Relaxed point defects in Ba3Sc4O9 (R-3m)

Each is one defect in a periodic cell, named by the atoms that it adds and removes. Nearby atoms may have rearranged, and its site needn't be the most stable one. Unless it was free, the lattice is the bulk crystal's, which may come from another functional.

One interstitial Ag atom (AgBa12O36Sc16, charge +1), loosely relaxed in r2SCAN:
65
Lattice="-5.789 -3.3423 7.9385 0 6.6846 7.9385 -5.789 3.3423 -7.9385" pbc="T T T"
Sc -5.877 3.435 -3.991
O -5.88 1.757 -2.544
O -4.319 4.092 -2.491
O -7.17 4.26 -2.548
Ba -3.017 1.748 -2.161
Ba -8.651 1.685 -2.09
Ba -5.753 6.663 -2.131
Sc -5.783 3.367 -1.118
Ba -5.766 0.011 0.007
O -10.104 2.531 -0.009
O -4.333 2.529 0.027
Ba -8.627 5.034 -0.015
O -5.795 5.052 0.048
O -8.723 0.017 0.064
O -7.211 2.49 0.07
Sc -2.893 1.666 1.191
Sc -5.755 6.747 1.212
Sc -8.645 1.753 1.262
Ag -10.48 -0.301 1.524
Ba -5.719 3.427 2.143
O -4.413 0.969 2.567
O -2.833 3.287 2.588
O -4.36 5.897 2.622
O -7.492 0.622 2.684
O -1.613 0.773 2.709
O -8.382 3.305 2.684
O -7.18 5.989 2.653
O -5.812 8.336 2.762
O -10.292 1.348 2.919
Sc -5.805 -0.004 3.728
Sc -2.878 4.99 3.729
Sc -8.628 5.034 3.763
Sc -2.927 1.667 4.147
Sc -8.675 1.723 4.234
Sc -5.792 6.711 4.206
O -5.957 -1.622 5.183
O -4.322 0.653 5.245
O -1.461 5.745 5.181
O -7.096 0.957 5.313
O -3.009 3.397 5.265
O -7.258 5.806 5.338
O -10.054 5.927 5.272
O -4.267 5.887 5.3
O -8.781 3.439 5.352
Ba -5.812 3.381 5.781
Sc -5.762 0.034 6.672
Sc -8.686 5.041 6.742
Sc -2.927 4.99 6.67
O -5.73 1.677 7.846
O -7.239 -0.84 7.87
Ba -8.67 1.673 7.883
O -7.175 4.187 7.902
O -4.285 4.15 7.887
O -1.4 4.24 7.883
O -2.922 6.702 7.871
O -10.077 4.165 7.96
Sc -5.673 3.295 9.05
Ba -5.872 0.028 10.002
Ba -2.839 5.045 10.009
Ba -8.342 4.732 10.107
O -4.349 2.446 10.499
O -7.126 2.485 10.477
O -5.65 4.928 10.484
Sc -5.733 3.31 11.955
Ba -6.061 3.45 15.183

One interstitial Ag atom (AgBa12O36Sc16, charge +3), loosely relaxed in r2SCAN:
65
Lattice="-5.789 -3.3423 7.9385 0 6.6846 7.9385 -5.789 3.3423 -7.9385" pbc="T T T"
Sc -5.785 3.383 -4.155
O -5.811 1.751 -2.62
O -4.37 4.142 -2.531
O -7.203 4.163 -2.524
Ba -8.689 1.682 -2.127
Ba -2.895 1.688 -2.133
Ba -5.792 6.694 -2.139
Sc -5.788 3.425 -1.204
O -8.665 0.041 -0.047
O -2.899 0.043 -0.045
O -10.088 2.563 0.005
O -1.489 2.565 0.004
O -4.456 2.422 0.149
O -5.788 5.065 0.053
O -7.112 2.42 0.151
Sc -5.787 6.888 1.139
Sc -8.764 1.678 1.237
Sc -2.806 1.678 1.238
Ag -5.786 1.488 1.363
Ba -5.784 3.988 2.378
O -7.22 0.787 2.569
O -4.356 0.8 2.581
O -8.538 3.307 2.643
O -3.011 3.309 2.643
O -7.248 6.084 2.569
O -4.334 6.074 2.566
O -5.778 8.427 2.592
O -10.044 0.933 2.709
O -1.533 0.922 2.709
Sc -8.707 5.062 3.737
Sc -2.865 5.065 3.743
Sc -5.789 -0.114 3.877
Sc -5.787 6.823 4.06
Sc -8.712 1.718 4.237
Sc -2.869 1.719 4.235
O -7.237 5.763 5.191
O -4.315 5.804 5.199
O -7.187 0.78 5.253
O -4.384 0.763 5.252
O -8.767 3.404 5.32
O -2.856 3.403 5.325
O -10.051 5.886 5.263
O -1.503 5.853 5.263
O -5.805 -1.641 5.362
Ba -5.788 3.194 5.801
Sc -8.716 5.022 6.675
Sc -2.864 5.025 6.678
Sc -5.788 0 6.76
Ba -5.794 6.309 7.302
O -5.789 1.672 7.907
O -7.249 4.146 7.874
O -4.33 4.153 7.882
O -10.149 4.269 7.874
O -1.433 4.263 7.877
Ba -8.68 1.741 7.983
Ba -2.897 1.742 7.968
Sc -5.788 3.347 9.125
Ba -8.644 5.047 9.997
Ba -2.944 5.048 10
Ba -5.784 0.064 10.06
O -7.185 2.501 10.5
O -4.405 2.481 10.501
O -5.779 4.912 10.609
Sc -5.787 3.329 12.062
Ba -5.78 3.378 15.739

One interstitial Ag atom (AgBa12O36Sc16, charge -1), loosely relaxed in r2SCAN:
65
Lattice="-5.789 -3.3423 7.9385 0 6.6846 7.9385 -5.789 3.3423 -7.9385" pbc="T T T"
Sc -5.838 3.429 -4.252
O -5.764 1.766 -2.727
O -4.463 4.24 -2.733
O -7.215 4.197 -2.626
Ba -2.854 1.753 -2.202
Ba -5.832 6.71 -2.221
Ba -8.665 1.7 -2.125
Sc -5.772 3.403 -1.271
O -2.839 0.111 -0.174
O -4.213 2.703 -0.182
O -5.812 5.119 -0.108
O -8.686 0.026 -0.013
O -7.149 2.527 0.008
O -10.051 2.63 0.048
Sc -2.845 1.793 1.101
Sc -5.796 6.819 1.075
Sc -8.609 1.699 1.216
Ag -5.185 0.898 1.953
Ba -5.842 3.709 2.038
O -10.165 0.967 2.544
O -7.219 5.992 2.51
O -4.393 5.99 2.515
O -5.805 8.397 2.514
O -1.543 0.967 2.566
O -8.605 3.339 2.627
O -3.106 3.262 2.611
O -7.452 0.732 2.79
Sc -2.928 5.003 3.684
Sc -8.696 5.09 3.709
O -3.742 -0.429 3.886
Sc -5.807 6.776 3.99
Sc -5.785 -0.209 4.09
Sc -2.981 1.537 4.17
Sc -8.687 1.692 4.172
O -4.374 5.809 5.175
O -7.328 5.913 5.174
O -1.574 5.89 5.2
O -8.648 3.435 5.301
O -2.831 3.43 5.267
O -10.126 5.784 5.268
O -5.807 -1.674 5.536
O -7.275 0.784 5.456
O -4.564 1.174 5.527
Ba -5.824 3.363 5.757
Sc -2.892 5.067 6.621
Sc -8.728 5.044 6.667
Sc -5.757 0.12 6.848
Ba -5.832 6.633 7.307
Ba -2.918 1.756 7.805
O -1.405 4.269 7.773
Ba -5.774 -3.233 7.907
Ba -8.662 1.754 7.884
O -10.134 4.234 7.851
O -7.241 4.259 7.886
O -4.381 4.264 7.862
O -7.165 -0.731 8.006
O -5.819 1.762 8.015
Sc -5.818 3.435 9.14
Ba -2.883 5.037 9.925
Ba -8.689 5.085 10.009
Ba -5.741 0.059 10.08
O -7.192 2.413 10.487
O -4.39 2.618 10.527
O -6.074 4.882 10.728
Sc -5.822 3.336 12.097

One interstitial Ag atom (AgBa12O36Sc16, charge -3), loosely relaxed in r2SCAN:
65
Lattice="-5.789 -3.3423 7.9385 0 6.6846 7.9385 -5.789 3.3423 -7.9385" pbc="T T T"
Sc -5.77 3.325 -4.202
O -5.89 1.747 -2.669
O -4.371 4.059 -2.72
O -7.193 4.184 -2.606
Ba -5.85 6.723 -2.309
Ba -8.727 1.659 -2.214
Ba -2.888 1.662 -2.082
Sc -5.811 3.329 -1.252
O -10.075 2.452 -0.118
O -7.242 2.5 -0.086
O -4.387 2.48 0.014
O -5.77 4.999 -0.045
O -2.84 0.022 0.144
O -7.277 7.431 0.114
Sc -8.612 1.611 1.097
Sc -5.778 6.647 1.187
Sc -2.889 1.755 1.266
Ba -5.821 3.373 2.077
O -9.99 0.742 2.547
O -7.219 0.824 2.525
O -8.588 3.232 2.544
O -4.233 0.66 2.615
O -7.31 5.928 2.558
O -5.813 8.308 2.58
O -1.417 1.022 2.673
O -3.346 3.191 2.804
O -4.663 5.735 2.801
Sc -5.775 -0.089 3.721
Sc -8.725 5.015 3.684
O -2.28 7.011 3.912
Sc -8.651 1.614 4.033
Sc -3.094 5.143 4.086
Sc -2.924 1.717 4.189
Sc -5.847 6.695 4.166
O -7.186 0.796 5.233
O -8.716 3.365 5.205
O -7.315 5.773 5.208
O -10.055 5.852 5.233
O -5.756 -1.629 5.308
O -4.396 0.776 5.262
O -2.993 3.389 5.496
O -4.414 5.873 5.567
Ba -5.734 3.376 5.75
O -1.282 5.705 5.782
Sc -8.691 5.018 6.621
Sc -5.774 -0.006 6.702
Sc -2.841 5.03 6.87
Ba -8.774 1.726 7.357
O -5.614 1.715 7.748
O -7.166 4.223 7.764
O -8.622 6.703 7.776
Ba -2.868 1.693 7.852
O -10.155 4.169 7.855
Ba -0.01 6.645 7.878
O -7.219 -0.787 7.967
O -4.31 4.219 8.019
Ba -5.738 6.657 7.957
Sc -5.753 3.316 9.049
Ba -8.69 4.982 9.927
Ag -7.533 1.611 10.013
Ba -5.431 -0.256 10.058
Ba -2.921 4.983 10.105
O -4.459 2.436 10.495
O -5.814 4.867 10.51
Sc -6.012 3.298 12.122

One interstitial Ag atom (AgBa12O36Sc16, charge -2, atomic moments summing to 0.5 μB), loosely relaxed in r2SCAN:
65
Lattice="-5.789 -3.3423 7.9385 0 6.6846 7.9385 -5.789 3.3423 -7.9385" pbc="T T T"
Sc -5.778 3.324 -4.206
O -5.867 1.739 -2.66
O -4.388 4.094 -2.75
O -7.2 4.159 -2.608
Ba -8.725 1.649 -2.211
Ba -5.872 6.727 -2.184
Ba -2.883 1.66 -2.089
Sc -5.816 3.322 -1.253
O -10.069 2.454 -0.118
O -7.228 2.491 -0.075
O -4.37 2.501 0.007
O -5.767 4.991 -0.034
O -2.84 0.025 0.133
O -7.264 7.438 0.125
Sc -8.606 1.61 1.09
Sc -5.772 6.64 1.212
Sc -2.89 1.752 1.256
Ba -5.805 3.356 2.083
O -10.019 0.774 2.534
O -7.234 0.83 2.526
O -8.623 3.238 2.535
O -4.253 0.69 2.593
O -7.3 5.918 2.573
O -5.802 8.3 2.593
O -1.428 1 2.663
O -3.288 3.203 2.819
O -4.639 5.728 2.805
Sc -5.78 -0.084 3.707
Sc -8.742 5.015 3.691
O -2.277 6.997 3.909
Sc -8.654 1.621 4.018
Sc -3.098 5.127 4.097
Sc -2.92 1.698 4.196
Sc -5.846 6.687 4.176
O -7.196 0.8 5.227
O -4.405 0.778 5.245
O -8.748 3.356 5.188
O -7.312 5.767 5.218
O -10.058 5.852 5.245
O -5.753 -1.625 5.296
O -2.961 3.384 5.494
O -4.403 5.857 5.56
Ba -5.726 3.363 5.749
O -1.282 5.696 5.769
Sc -8.687 5.015 6.628
Sc -5.77 -0.006 6.685
Sc -2.833 5.032 6.88
Ba -8.783 1.703 7.34
O -5.61 1.702 7.757
O -7.168 4.197 7.757
O -8.626 6.695 7.787
Ba -2.867 1.681 7.887
O -10.138 4.151 7.873
Ba -5.733 6.659 7.939
O -7.209 -0.784 7.961
O -4.3 4.218 8.011
Sc -5.732 3.332 9.043
Ba -8.691 4.996 9.941
Ba -5.491 -0.228 10.005
Ag -7.585 1.684 9.968
Ba -2.91 4.993 10.109
O -4.463 2.448 10.492
O -5.819 4.874 10.501
Sc -6.002 3.304 12.127
Ba -5.791 3.31 15.823

One interstitial Ag atom (AgBa12O36Sc16, atomic moments summing to 0.7 μB), relaxed in r2SCAN:
65
Lattice="-5.789 -3.3423 7.9385 0 6.6846 7.9385 -5.789 3.3423 -7.9385" pbc="T T T"
Sc -5.787 3.422 -4.247
O -5.674 1.771 -2.756
O -4.466 4.312 -2.725
O -7.223 4.12 -2.623
Ba -2.873 1.733 -2.165
Ba -8.746 1.787 -2.211
Ba -5.826 6.709 -2.208
Sc -5.758 3.394 -1.273
O -8.677 0.056 -0.078
O -2.816 0.1 -0.094
O -7.184 2.53 -0.056
O -4.232 2.669 -0.133
O -5.802 5.092 -0.1
O -10.076 2.595 0.044
Sc -2.81 1.781 1.136
Sc -5.775 6.773 1.072
Sc -8.604 1.702 1.169
Ag -5.122 0.701 1.885
Ba -5.873 3.596 2.031
O -7.184 5.915 2.498
O -4.364 5.985 2.51
O -5.839 8.38 2.507
O -10.02 0.845 2.565
O -1.445 1.077 2.609
O -8.707 3.347 2.591
O -3.304 3.147 2.714
O -7.25 0.929 2.767
O -3.891 -0.142 3.584
Sc -2.953 4.98 3.71
Sc -8.704 5.092 3.702
Sc -5.801 6.758 3.972
Sc -5.888 -0.177 4.11
Sc -2.924 1.621 4.24
Sc -8.669 1.72 4.155
O -7.389 6.003 5.144
O -4.409 5.745 5.178
O -1.641 5.966 5.229
O -2.761 3.444 5.307
O -8.566 3.452 5.267
O -10.183 5.726 5.259
O -5.756 -1.65 5.521
O -7.293 0.752 5.451
O -4.512 1.133 5.579
Ba -5.802 3.356 5.781
Sc -8.732 5.06 6.647
Sc -2.895 5.077 6.663
Sc -5.762 0.125 6.874
Ba -5.889 6.656 7.242
O -10.127 4.232 7.845
O -1.407 4.258 7.799
Ba -5.769 -3.255 7.894
Ba -2.906 1.749 7.855
Ba -8.673 1.753 7.869
O -7.249 4.262 7.881
O -4.381 4.281 7.901
O -7.196 -0.7 8.029
O -5.816 1.772 8.029
Sc -5.83 3.449 9.149
Ba -2.816 4.95 9.955
Ba -8.721 5.1 9.985
Ba -5.691 0.057 10.098
O -7.163 2.316 10.533
O -4.368 2.707 10.537
O -6.182 4.897 10.765
Sc -5.866 3.322 12.102

One interstitial Ag atom (AgBa12O36Sc16, charge +2, atomic moments summing to 0.9 μB), loosely relaxed in r2SCAN:
65
Lattice="-5.789 -3.3423 7.9385 0 6.6846 7.9385 -5.789 3.3423 -7.9385" pbc="T T T"
Sc -5.887 3.432 -4.032
O -5.874 1.767 -2.591
O -4.374 4.133 -2.592
O -7.182 4.258 -2.566
Ba -3.044 1.764 -2.154
Ba -8.659 1.701 -2.107
Ba -5.782 6.697 -2.116
Sc -5.795 3.381 -1.149
O -2.933 0.033 -0.063
Ba -5.758 0.023 0.029
O -7.227 2.519 0.046
O -4.346 2.544 -0.002
O -5.74 5.073 0.025
O -8.732 0.019 0.083
Sc -2.908 1.691 1.19
Sc -8.658 1.752 1.25
Sc -5.809 6.696 1.239
Ag -10.365 -0.588 1.42
Ba -5.748 3.384 2.119
O -4.382 0.967 2.569
O -2.871 3.312 2.579
O -4.345 5.949 2.635
O -7.409 0.684 2.657
O -1.585 0.845 2.683
O -10.22 1.077 2.71
O -8.502 3.271 2.714
O -7.159 5.938 2.678
O -5.866 8.37 2.706
Sc -5.774 0.017 3.733
Sc -2.877 4.995 3.737
Sc -8.649 5.026 3.777
Sc -2.925 1.687 4.138
Sc -8.67 1.702 4.227
Sc -5.792 6.701 4.224
O -5.953 -1.603 5.188
O -1.48 5.795 5.2
O -4.336 0.697 5.253
O -7.12 0.956 5.311
O -2.974 3.41 5.27
O -10.052 5.914 5.299
O -4.294 5.868 5.314
O -8.79 3.422 5.401
O -7.264 5.81 5.371
Ba -5.808 3.377 5.801
Sc -5.773 0.049 6.674
Sc -8.658 5.028 6.746
Sc -2.93 5.005 6.678
O -7.265 -0.793 7.875
O -4.335 -0.835 7.908
Ba -8.659 1.679 7.918
O -5.718 1.674 7.864
Ba -2.864 1.682 7.861
O -4.296 4.159 7.885
O -1.425 4.216 7.896
O -7.197 4.176 7.954
O -10.14 4.339 8.063
Sc -5.644 3.277 9.069
Ba -5.818 -0.014 10.003
Ba -2.853 5.062 10.015
Ba -8.206 4.726 10.231
O -7.088 2.445 10.497
O -4.331 2.454 10.52
O -5.608 4.928 10.502
Sc -5.711 3.305 11.984
Ba -6.106 3.519 15.217

One interstitial Li atom (Ba12LiO36Sc16, charge +1), loosely relaxed in r2SCAN:
65
Lattice="-5.789 -3.3423 7.9385 0 6.6846 7.9385 -5.789 3.3423 -7.9385" pbc="T T T"
Sc -5.838 3.373 -4.148
O -5.9 1.723 -2.62
O -4.393 4.082 -2.605
O -7.212 4.197 -2.557
Ba -8.702 1.688 -2.087
Ba -2.888 1.712 -2.103
Ba -5.813 6.666 -2.123
Sc -5.807 3.334 -1.163
O -8.737 0.015 -0.01
O -2.961 0.022 -0.021
O -10.072 2.587 0.017
O -4.311 2.589 0.01
O -5.851 5.046 0.01
O -1.43 2.482 0.057
O -7.056 2.317 0.193
Sc -8.719 1.682 1.246
Sc -2.955 1.692 1.222
Sc -5.803 6.788 1.166
Li -6.081 1.23 1.607
Ba -5.737 3.668 2.188
O -4.52 1.044 2.617
O -8.511 3.301 2.644
O -2.853 3.323 2.639
O -4.406 5.913 2.592
O -7.231 6.008 2.603
O -5.725 8.367 2.607
O -7.412 0.702 2.712
O -1.651 0.781 2.691
O -10.205 1.029 2.658
Sc -8.686 5.032 3.748
Sc -2.884 5.053 3.755
Sc -5.824 -0.037 3.868
Sc -5.799 6.744 4.09
Sc -8.724 1.676 4.195
Sc -2.937 1.683 4.199
O -4.382 0.715 5.308
O -8.816 3.401 5.313
O -2.991 3.397 5.323
O -7.217 5.739 5.267
O -1.461 5.751 5.287
O -10.022 5.932 5.276
O -4.279 5.902 5.268
O -5.887 -1.63 5.369
O -7.191 0.865 5.376
Ba -5.814 3.265 5.803
Sc -8.723 5.025 6.697
Sc -2.884 5.019 6.698
Sc -5.804 -0.002 6.783
Ba -5.775 6.526 7.447
Ba -5.81 -3.308 7.932
Ba -8.685 1.698 7.915
O -5.818 1.688 7.944
O -10.149 4.196 7.895
O -7.234 4.209 7.901
O -4.345 4.168 7.909
O -1.455 4.243 7.924
Ba -2.915 1.711 7.96
Sc -5.8 3.371 9.144
Ba -8.681 5.022 10.021
Ba -2.952 5.054 10.035
Ba -5.832 0.037 10.071
O -4.427 2.452 10.528
O -7.233 2.624 10.548
O -5.688 4.954 10.622
Sc -5.788 3.347 12.106

One interstitial Li atom (Ba12LiO36Sc16, charge -1), loosely relaxed in r2SCAN:
65
Lattice="-5.789 -3.3423 7.9385 0 6.6846 7.9385 -5.789 3.3423 -7.9385" pbc="T T T"
Sc -5.834 3.316 -4.15
O -5.855 1.685 -2.554
O -7.252 4.112 -2.555
O -4.452 4.109 -2.646
Ba -8.689 1.665 -2.14
Ba -2.914 1.674 -2.139
Ba -5.797 6.66 -2.134
Sc -5.827 3.317 -1.15
O -4.272 2.517 -0.056
O -5.749 5.064 -0.055
Ba -5.809 0.027 0.087
Ba -8.667 4.975 0.094
O -7.195 2.52 0.252
Sc -8.89 1.55 1.149
Sc -2.84 1.633 1.198
Sc -5.793 6.75 1.198
Ba -5.188 3.69 2.101
Li -7.225 2.492 2.365
O -7.485 0.68 2.56
O -10.215 0.798 2.568
O -4.331 0.954 2.557
O -8.924 3.204 2.553
O -7.128 5.807 2.561
O -1.575 0.798 2.69
O -2.694 3.324 2.657
O -4.258 6.028 2.66
O -5.873 8.266 2.687
Sc -5.844 0.132 3.728
Sc -8.593 4.896 3.728
Sc -2.781 5.077 3.816
Sc -8.706 1.656 4.17
Sc -2.902 1.672 4.193
Sc -5.788 6.675 4.193
O -5.78 -1.613 5.269
O -4.42 0.823 5.274
O -2.885 3.41 5.313
O -10.066 5.833 5.267
O -7.278 5.777 5.276
O -4.273 5.821 5.314
O -1.454 5.837 5.325
O -7.304 0.709 5.382
O -8.831 3.346 5.375
Ba -5.797 3.333 5.779
Sc -5.805 -0.007 6.676
Sc -8.694 5 6.674
Sc -2.925 4.992 6.739
Ba -8.64 1.693 7.733
O -4.35 -0.859 7.829
O -8.71 6.683 7.831
O -7.191 -0.901 7.935
O -5.804 1.655 7.926
O -10.16 4.242 7.932
O -7.254 4.17 7.925
O -1.445 4.191 7.937
O -2.885 6.677 7.935
O -4.308 4.192 7.966
Sc -5.764 3.353 9.117
Ba -5.805 0.022 10.016
Ba -8.67 4.983 10.018
Ba -2.914 5 10.061
O -4.318 2.542 10.507
O -5.734 5.012 10.508
O -7.113 2.58 10.594
Sc -5.733 3.372 12.062
Ba -5.827 3.318 15.702

One interstitial Li atom (Ba12LiO36Sc16, atomic moments summing to 0.5 μB), loosely relaxed in r2SCAN:
65
Lattice="-5.789 -3.3423 7.9385 0 6.6846 7.9385 -5.789 3.3423 -7.9385" pbc="T T T"
Sc -5.774 3.333 -4.189
O -4.381 4.163 -2.678
O -5.828 1.734 -2.626
O -7.191 4.169 -2.626
Ba -8.684 1.673 -2.153
Ba -2.896 1.635 -2.071
Ba -5.844 6.714 -2.122
Sc -5.813 3.336 -1.228
Ba -5.791 -0.006 0.027
O -7.243 2.512 -0.027
O -4.349 2.548 0.021
Ba -8.683 5.017 0.036
O -5.779 5.017 -0.038
Ba -5.79 10.019 0.015
O -2.895 0.001 0.098
O -7.237 7.504 0.077
Sc -8.684 1.667 1.15
Sc -2.895 1.718 1.244
Sc -5.756 6.653 1.216
Li -2.888 4.947 1.875
Ba -5.8 3.342 2.109
O -10.092 0.87 2.573
O -7.281 0.864 2.572
O -4.306 0.887 2.641
O -1.491 0.883 2.64
O -8.68 3.289 2.571
O -4.374 5.778 2.642
O -7.174 5.858 2.617
O -5.771 8.291 2.607
O -2.894 3.331 2.726
Sc -8.683 5.015 3.742
Sc -5.806 -0.007 3.751
Sc -8.687 1.659 4.036
Sc -2.898 5.124 4.089
Sc -2.898 1.695 4.197
Sc -5.743 6.7 4.177
O -8.693 3.38 5.249
O -5.771 -1.609 5.316
O -7.202 0.823 5.265
O -4.393 0.822 5.309
O -10.091 5.828 5.292
O -7.28 5.822 5.285
O -2.901 3.411 5.419
O -4.346 5.795 5.469
O -1.45 5.799 5.464
Ba -5.738 3.374 5.818
Sc -5.772 -0.005 6.712
Sc -8.684 5.041 6.689
Sc -2.898 5.003 6.887
Ba -8.687 1.687 7.322
O -4.339 -0.829 7.911
O -5.804 1.676 7.904
O -10.126 4.139 7.888
O -7.241 4.14 7.885
O -8.685 6.706 7.871
O -7.232 -0.787 7.97
O -4.343 4.164 8.021
Sc -5.821 3.312 9.155
Ba -8.687 4.991 10.021
Ba -5.779 -0.002 10.052
Ba -2.892 5.004 10.127
O -7.207 2.441 10.591
O -4.406 2.515 10.555
O -5.804 4.949 10.551
Sc -5.837 3.356 12.116

One interstitial S atom (Ba12O36SSc16, charge -2), relaxed in r2SCAN:
65
Lattice="-5.789 -3.3423 7.9385 0 6.6846 7.9385 -5.789 3.3423 -7.9385" pbc="T T T"
Sc -5.743 3.436 -4.235
O -5.78 1.75 -2.677
O -7.192 4.162 -2.686
O -4.451 4.205 -2.611
Ba -8.723 1.72 -2.214
Ba -5.753 6.692 -2.207
Ba -2.999 1.617 -2.047
Sc -5.821 3.375 -1.242
O -7.389 2.648 -0.237
O -5.774 5.111 -0.087
O -4.442 2.491 0.06
O -1.516 2.558 0.075
Sc -8.763 1.844 1.093
Sc -5.763 6.83 1.118
Sc -2.936 1.653 1.269
Ba -5.723 3.74 2.042
O -8.724 3.572 2.235
S -6.785 1.208 2.335
O -5.781 8.422 2.53
O -10.016 0.973 2.601
O -1.349 1.08 2.605
O -3.085 3.313 2.65
O -7.145 6.009 2.571
O -4.327 6.048 2.58
O -3.97 0.535 2.808
Sc -8.677 5.026 3.641
Sc -2.894 5.064 3.753
Sc -5.721 -0.236 3.88
O -7.846 -0.546 4.055
Sc -5.776 6.764 4.09
Sc -2.901 1.67 4.185
Sc -8.596 1.398 4.287
O -8.725 3.45 5.062
O -7.255 5.865 5.232
O -2.849 3.436 5.301
O -10.107 5.827 5.268
O -4.313 5.833 5.257
O -1.514 5.856 5.286
O -5.686 -1.662 5.428
O -4.436 0.88 5.388
Ba -5.795 3.331 5.747
O -7.253 1.213 5.811
Sc -8.684 5.044 6.606
Sc -2.888 5.024 6.697
Sc -5.873 0.071 6.775
Ba -5.811 6.691 7.691
Ba -5.789 -3.262 7.841
Ba -2.916 1.717 7.849
O -10.146 4.214 7.786
O -7.226 4.162 7.838
O -8.686 6.74 7.798
O -4.457 -0.864 7.89
O -4.352 4.216 7.883
O -1.432 4.215 7.861
Ba -8.662 1.699 7.966
O -5.664 1.676 8.041
O -2.868 6.662 7.988
Sc -5.773 3.369 9.115
Ba -2.888 4.979 10.017
Ba -8.658 5.082 9.951
Ba -5.752 0.038 10.068
O -7.174 2.491 10.528
O -4.385 2.598 10.561
O -5.663 4.877 10.578
Sc -5.794 3.347 12.087

One interstitial S atom (Ba12O36SSc16), loosely relaxed in r2SCAN:
65
Lattice="-5.789 -3.3423 7.9385 0 6.6846 7.9385 -5.789 3.3423 -7.9385" pbc="T T T"
O -5.145 5.179 -4.353
Sc -6.054 3.174 -3.998
O -5.923 1.637 -2.557
O -4.148 3.837 -2.532
O -7.194 4.163 -2.498
Ba -8.672 1.668 -2.169
Ba -5.77 6.635 -2.194
Ba -2.852 1.626 -2.143
Sc -5.658 3.327 -1.188
O -9.974 2.659 -0.131
O -7.21 7.498 -0.065
O -8.72 0.04 -0.027
O -7.084 2.498 -0.01
O -4.258 2.478 0.029
O -5.69 5.015 -0.042
Sc -8.511 1.778 1.091
Sc -2.842 1.616 1.211
Sc -5.762 6.683 1.174
Ba -5.715 3.375 2.097
S -10.431 0.861 2.333
O -7.387 0.733 2.606
O -4.438 1.044 2.575
O -8.56 3.232 2.632
O -2.703 3.252 2.616
O -7.205 5.817 2.555
O -4.387 5.78 2.585
O -5.835 8.168 2.706
O -1.809 0.5 2.782
Sc -5.793 0.015 3.697
Sc -8.671 4.977 3.707
Sc -2.86 4.996 3.721
Sc -5.792 6.627 4.14
Sc -2.918 1.636 4.154
Sc -8.672 1.667 4.21
O -4.338 0.679 5.224
O -7.268 5.724 5.247
O -1.417 5.708 5.224
O -5.873 -1.656 5.265
O -7.087 0.914 5.266
O -2.997 3.372 5.29
O -10.057 5.863 5.257
O -4.228 5.878 5.266
O -8.739 3.358 5.356
Ba -5.797 3.355 5.751
Sc -5.741 0.006 6.658
Sc -8.681 5.029 6.691
Sc -2.883 4.991 6.662
Ba -8.652 1.671 7.833
Ba -2.833 1.684 7.806
O -5.781 1.757 7.777
O -7.166 -0.886 7.904
O -10.112 4.203 7.929
O -7.21 4.243 7.892
O -4.328 4.193 7.86
Ba -5.729 6.697 7.895
O -2.861 6.656 7.901
Sc -5.763 3.399 9.051
Ba -5.853 0.277 9.873
Ba -8.64 4.95 9.999
Ba -2.872 4.901 9.985
O -4.393 2.501 10.499
O -7.216 2.625 10.489
O -5.689 4.968 10.499
Sc -5.765 3.337 12.011
Ba -5.809 3.298 15.529

One interstitial S atom (Ba12O36SSc16, charge +2), loosely relaxed in r2SCAN:
65
Lattice="-5.789 -3.3423 7.9385 0 6.6846 7.9385 -5.789 3.3423 -7.9385" pbc="T T T"
Sc -5.786 3.378 -4.172
O -5.79 1.739 -2.687
O -7.183 4.161 -2.606
O -4.404 4.175 -2.615
Ba -5.788 6.687 -2.156
Ba -8.657 1.681 -2.114
Ba -2.916 1.678 -2.118
Sc -5.785 3.365 -1.183
O -5.787 5.114 -0.053
O -8.635 0.034 -0.038
O -2.929 0.035 -0.036
O -7.23 2.545 0.016
O -4.317 2.555 -0.011
O -10.118 2.542 0.08
O -1.444 2.544 0.09
Sc -5.787 6.843 1.126
Sc -8.68 1.714 1.182
Sc -2.885 1.716 1.181
S -5.763 1.078 1.81
Ba -5.799 3.852 2.135
O -7.251 6.044 2.538
O -4.329 6.042 2.542
O -5.787 8.396 2.565
O -7.097 0.746 2.702
O -4.446 0.693 2.697
O -9.967 0.851 2.665
O -1.586 0.873 2.664
O -8.534 3.246 2.677
O -3.073 3.235 2.683
Sc -8.68 5.031 3.727
Sc -2.901 5.025 3.728
Sc -5.789 6.76 4.018
Sc -5.79 -0.281 4.121
Sc -8.708 1.69 4.245
Sc -2.869 1.688 4.245
O -7.269 5.777 5.17
O -4.31 5.775 5.177
O -7.213 0.688 5.332
O -4.372 0.697 5.325
O -10.054 5.801 5.262
O -1.528 5.802 5.257
O -8.697 3.36 5.359
O -2.88 3.358 5.364
O -5.785 -1.741 5.503
Ba -5.786 3.244 5.774
Sc -8.698 5.016 6.681
Sc -2.881 5.019 6.685
Sc -5.787 -0.005 6.867
Ba -5.792 6.478 7.26
Ba -5.787 -3.316 7.91
Ba -8.69 1.722 7.931
O -5.783 1.688 7.925
Ba -2.884 1.726 7.923
O -7.225 4.176 7.889
O -4.35 4.183 7.901
O -10.135 4.263 7.883
O -1.438 4.264 7.881
Sc -5.789 3.359 9.136
Ba -8.656 5.02 9.993
Ba -2.918 5.016 10.004
Ba -5.779 0.033 10.118
O -7.179 2.442 10.506
O -4.399 2.462 10.509
O -5.809 4.859 10.727
Sc -5.792 3.246 12.098
